Relaxed crystal structures

SrCuAs2 (P4/nmm), relaxed in PBE:
{"group": "P4/nmm", "origin": 2, "cell": {"a": 3.983, "c": 11.132}, "sites": [["Sr", "2c", 0.25, 0.25, 0.2629], ["Cu", "2a", 0.75, 0.25, 0], ["As", "2b", 0.75, 0.25, 0.5], ["As", "2c", 0.25, 0.25, 0.869]]}
